Relaxed crystal structures

CsU2Se6 (Immm), relaxed in r2SCAN+rVV10:
{"group": "Immm", "cell": {"a": 4.102, "b": 5.513, "c": 23.274}, "sites": [["Cs", "2a", 0, 0, 0], ["U", "4j", 0.5, 0, 0.3167], ["Se", "4i", 0, 0, 0.2294], ["Se", "8l", 0, 0.2434, 0.3865]]}

CsTh2S6 (Immm), relaxed in r2SCAN+rVV10:
{"group": "Immm", "cell": {"a": 4.127, "b": 5.246, "c": 22.536}, "sites": [["Cs", "2a", 0, 0, 0], ["Th", "4j", 0.5, 0, 0.3187], ["S", "4i", 0, 0, 0.231], ["S", "8l", 0, 0.2369, 0.388]]}

CsPa2S6 (Immm), relaxed in r2SCAN+rVV10:
{"group": "Immm", "cell": {"a": 3.883, "b": 5.284, "c": 22.317}, "sites": [["Cs", "2a", 0, 0, 0], ["Pa", "4j", 0.5, 0, 0.3188], ["S", "4i", 0, 0, 0.2304], ["S", "8l", 0, 0.2543, 0.3829]]}

CsPa2S6 (P4/mmm), relaxed in r2SCAN+rVV10:
{"group": "P4/mmm", "cell": {"a": 5.239, "c": 10.478}, "sites": [["Cs", "1a", 0, 0, 0], ["Pa", "2h", 0.5, 0.5, 0.2536], ["S", "1c", 0.5, 0.5, 0], ["S", "1d", 0.5, 0.5, 0.5], ["S", "4i", 0, 0.5, 0.248]]}

PaS3 (Pm-3m), relaxed in r2SCAN+rVV10:
{"group": "Pm-3m", "cell": {"a": 5.207}, "sites": [["Pa", "1a", 0, 0, 0], ["S", "3d", 0.5, 0, 0]]}

KTh2Se6 (I4/mmm), relaxed in r2SCAN+rVV10:
{"group": "I4/mmm", "cell": {"a": 4.307, "c": 26.151}, "sites": [["K", "2a", 0, 0, 0], ["Th", "4e", 0, 0, 0.3267], ["Se", "4e", 0, 0, 0.21], ["Se", "8g", 0, 0.5, 0.0962]]}

CsTh2S6 (Imm2), relaxed in r2SCAN+rVV10:
{"group": "Imm2", "cell": {"a": 4.125, "b": 5.242, "c": 22.548}, "sites": [["Cs", "2a", 0, 0, 0], ["Th", "2b", 0.5, 0, 0.3167], ["Th", "2b", 0.5, 0, 0.6792], ["S", "2a", 0, 0, 0.2304], ["S", "2a", 0, 0, 0.7681], ["S", "4d", 0, 0.2272, 0.3882], ["S", "4d", 0, 0.2486, 0.6123]]}

NaTh2S6 (Pmm2), relaxed in r2SCAN+rVV10:
{"group": "Pmm2", "cell": {"a": 4.075, "b": 5.484, "c": 10.214}, "sites": [["Na", "1d", 0.5, 0.5, 0.7335], ["Th", "1b", 0, 0.5, 0.1646], ["Th", "1c", 0.5, 0, 0.457], ["S", "1a", 0, 0, 0.2529], ["S", "1d", 0.5, 0.5, 0.3491], ["S", "2h", 0.5, 0.3073, -0.0047], ["S", "2g", 0, 0.2503, 0.5969]]}

NaTh2Se6 (Pmm2), relaxed in r2SCAN+rVV10:
{"group": "Pmm2", "cell": {"a": 4.211, "b": 5.558, "c": 10.653}, "sites": [["Na", "1d", 0.5, 0.5, 0.7435], ["Th", "1b", 0, 0.5, 0.1336], ["Th", "1c", 0.5, 0, 0.436], ["Se", "1a", 0, 0, 0.2411], ["Se", "1d", 0.5, 0.5, 0.3332], ["Se", "2h", 0.5, 0.2482, -0.0166], ["Se", "2g", 0, 0.2453, 0.5926]]}
